Relaxed point defects in MgBeSn2P4 (I-4)

Each is one defect in a periodic cell, named by the atoms that it adds and removes. Nearby atoms may have rearranged, and its site needn't be the most stable one. Unless it was free, the lattice is the bulk crystal's, which may come from another functional.

One interstitial Co atom (Be6CoMg6P24Sn12, charge +1, atomic moments summing to 1.8 μB), loosely relaxed in r2SCAN:
49
Lattice="2.8063 -8.4188 -5.6701 2.8063 8.4188 -5.6701 8.4188 -2.8063 5.6701" pbc="T T T"
Be 5.616 -2.802 -8.533
Sn 8.4 0 -8.471
Be 5.606 2.818 -8.498
P 4.366 -4.098 -7.214
P 6.84 -1.542 -7.2
P 4.338 1.561 -7.185
Mg 8.386 -2.807 -5.695
Mg 14.02 -2.795 -5.654
Sn 5.586 -0.006 -5.67
Mg 8.398 2.811 -5.662
Sn 5.593 -5.608 -5.585
Mg 2.791 -2.787 -5.593
P 12.693 -4.344 -4.16
P 9.632 -1.231 -4.198
P 4.054 4.354 -4.153
P 4.042 -6.892 -4.107
P 9.759 -6.835 -4.11
P 7.149 -4.308 -4.123
P 4.068 -1.254 -4.103
P 7.114 1.277 -4.147
Be 8.384 0.005 -2.863
Be 8.373 -5.586 -2.831
Sn 5.606 -2.791 -2.795
Sn 11.155 -2.682 -2.823
Be 2.809 0.002 -2.792
Sn 5.576 2.814 -2.844
Sn 11.225 2.82 -2.818
Co 11.303 -5.52 -2.618
P 9.622 -4.287 -1.567
P 9.682 1.239 -1.565
P 7.104 4.37 -1.562
P 9.647 -9.979 -1.501
P 7.136 -6.85 -1.53
P 4.059 -4.333 -1.508
P 1.526 -1.255 -1.496
P 7.168 -1.257 -1.489
P 4.052 1.303 -1.481
Sn 8.407 2.812 -0.122
Sn 8.406 -8.383 -0.016
Sn 2.806 -2.791 0.015
Mg 5.615 0.04 0.028
Mg 11.215 0.022 -0.008
Sn 8.417 -2.792 0.073
P 9.942 -7.147 1.541
P 6.861 -4.082 1.546
P 4.339 -1.502 1.537
P 10.007 -1.534 1.548
Be 5.587 -2.796 2.817
Sn 8.412 -0.089 2.853

One interstitial Co atom (Be6CoMg6P24Sn12, charge -1, atomic moments summing to 1.5 μB), loosely relaxed in r2SCAN:
49
Lattice="2.8063 -8.4188 -5.6701 2.8063 8.4188 -5.6701 8.4188 -2.8063 5.6701" pbc="T T T"
Be 5.602 -2.839 -8.509
Sn 8.4 -0.009 -8.512
Be 5.585 2.784 -8.527
P 4.318 -4.12 -7.246
P 6.848 -1.544 -7.203
P 4.32 1.557 -7.198
Sn 5.62 -5.597 -5.673
Mg 2.828 -2.856 -5.674
Mg 8.389 -2.834 -5.697
Sn 5.576 -0.005 -5.67
Mg 8.41 2.806 -5.667
Sn 5.598 5.553 -5.662
P 4.073 -6.872 -4.151
P 9.609 -6.697 -4.167
P 9.724 -1.315 -4.23
P 7.161 1.236 -4.164
P 7.144 -4.329 -4.131
P 12.829 -4.286 -4.135
P 4.099 -1.325 -4.138
P 4.054 4.304 -4.128
Be 8.487 -0.034 -2.968
Be 8.335 -5.582 -2.814
Sn 11.222 -2.815 -2.83
Be 2.91 -0.109 -2.8
Sn 5.626 2.766 -2.835
Sn 5.656 -2.769 -2.688
Sn 11.207 2.774 -2.746
P 9.725 -9.971 -1.59
P 7.132 4.428 -1.623
P 7.126 -6.893 -1.519
P 4.027 -4.413 -1.514
P 9.699 -4.406 -1.538
P 1.596 -1.272 -1.499
P 9.532 1.145 -1.452
P 4.086 1.245 -1.513
P 7.46 -1.063 -1.334
Sn 8.468 -8.43 -0.051
Sn 8.516 -2.871 0.043
Mg 0.044 0.03 -0.042
Mg 5.555 -0.01 0.022
Mg 11.18 -0.046 0.034
Sn 8.407 3.037 -0.013
Co 8.046 0.56 0.195
P 9.955 -7.164 1.524
P 6.894 -4.084 1.516
P 4.323 -1.553 1.514
P 10.13 -1.713 1.576
Sn 8.486 -0.094 2.677
Be 5.642 -2.782 2.771

One interstitial Co atom (Be6CoMg6P24Sn12, atomic moments summing to 1.1 μB), loosely relaxed in r2SCAN:
49
Lattice="2.8063 -8.4188 -5.6701 2.8063 8.4188 -5.6701 8.4188 -2.8063 5.6701" pbc="T T T"
Be 5.653 -2.792 -8.485
P 6.876 -1.498 -7.184
P 4.328 1.602 -7.174
P 4.47 -3.982 -7.119
Mg 2.83 -2.763 -5.668
Mg 8.389 -2.805 -5.675
Sn 5.59 0.033 -5.665
Sn 5.611 5.61 -5.654
Sn 5.593 -5.647 -5.632
P 9.661 -1.228 -4.187
P 4.036 -6.906 -4.122
P 9.635 -6.853 -4.144
P 12.676 -4.38 -4.105
P 7.129 -4.328 -4.14
P 4.069 -1.242 -4.119
P 7.137 1.294 -4.138
P 4.06 4.362 -4.134
Co 11.511 -6.061 -3.077
Be 8.412 -5.551 -2.859
Be 8.407 0.011 -2.866
Sn 5.623 -8.391 -2.817
Be 2.801 -5.592 -2.835
Sn 5.612 -2.791 -2.833
Sn 11.207 -2.713 -2.842
Be 2.819 -0.012 -2.806
Sn 5.583 2.819 -2.835
P 9.721 -4.322 -1.556
P 9.685 1.251 -1.556
P 7.115 4.383 -1.557
P 9.674 -9.988 -1.496
P 7.172 -6.829 -1.536
P 4.076 -4.331 -1.522
P 1.529 -1.268 -1.5
P 7.172 -1.263 -1.526
P 4.077 1.265 -1.499
Sn 8.354 2.784 -0.101
Sn 8.426 -8.386 -0.021
Mg 5.613 -5.6 0.001
Sn 8.432 -2.817 0.01
Mg 5.634 -0.019 0.011
Mg 11.192 0.029 0.034
Mg 11.192 5.555 0.034
P 9.974 -7.126 1.509
P 6.88 -4.071 1.535
P 9.997 -1.577 1.54
P 4.339 -1.525 1.534
Sn 8.426 -5.607 2.835
Be 5.609 -2.798 2.819
Sn 8.458 -0.094 2.871

One interstitial Co atom (Be6CoMg6P24Sn12, charge +2, atomic moments summing to 2.5 μB), loosely relaxed in r2SCAN:
49
Lattice="2.8063 -8.4188 -5.6701 2.8063 8.4188 -5.6701 8.4188 -2.8063 5.6701" pbc="T T T"
Be 5.653 -2.813 -8.509
Sn 8.426 -0.014 -8.494
P 4.387 -4.125 -7.233
P 6.851 -1.534 -7.198
P 4.346 1.574 -7.182
Mg 8.389 -2.816 -5.703
Sn 5.602 0.008 -5.664
Sn 5.613 -5.666 -5.572
Mg 2.828 -2.79 -5.579
Mg 2.811 8.378 -5.643
P 9.624 -1.209 -4.225
P 4.066 4.381 -4.176
P 4.032 -6.916 -4.099
P 12.625 -4.386 -4.103
P 7.157 -4.33 -4.141
P 4.108 -1.268 -4.106
P 7.128 1.291 -4.148
Sn 11.181 -2.624 -2.88
Be 8.397 0.023 -2.873
Sn 5.572 2.826 -2.873
Be 2.809 -5.598 -2.827
Be 8.377 -5.607 -2.844
Sn 5.635 -2.811 -2.795
Be 2.839 -0.025 -2.795
Co 11.231 -5.668 -2.657
P 9.682 -4.299 -1.593
P 9.712 1.245 -1.587
P 7.109 4.383 -1.59
P 9.668 -10.004 -1.491
P 7.148 -6.856 -1.54
P 4.08 -4.343 -1.518
P 1.536 -1.262 -1.508
P 7.202 -1.268 -1.514
P 4.075 1.297 -1.505
Sn 8.407 2.81 -0.184
Sn 8.419 -8.382 -0.027
Mg 5.61 -5.609 -0.001
Sn 2.832 -2.787 -0.006
Mg 5.623 -0.001 -0.011
Mg 11.226 0.04 -0.011
Sn 8.42 -2.8 0.063
P 9.965 -7.161 1.52
P 6.892 -4.094 1.532
P 10.059 -1.58 1.507
P 4.368 -1.513 1.527
P 6.992 1.555 1.556
Sn 8.454 -5.605 2.825
Be 5.619 -2.798 2.8
Sn 8.458 -0.18 2.822
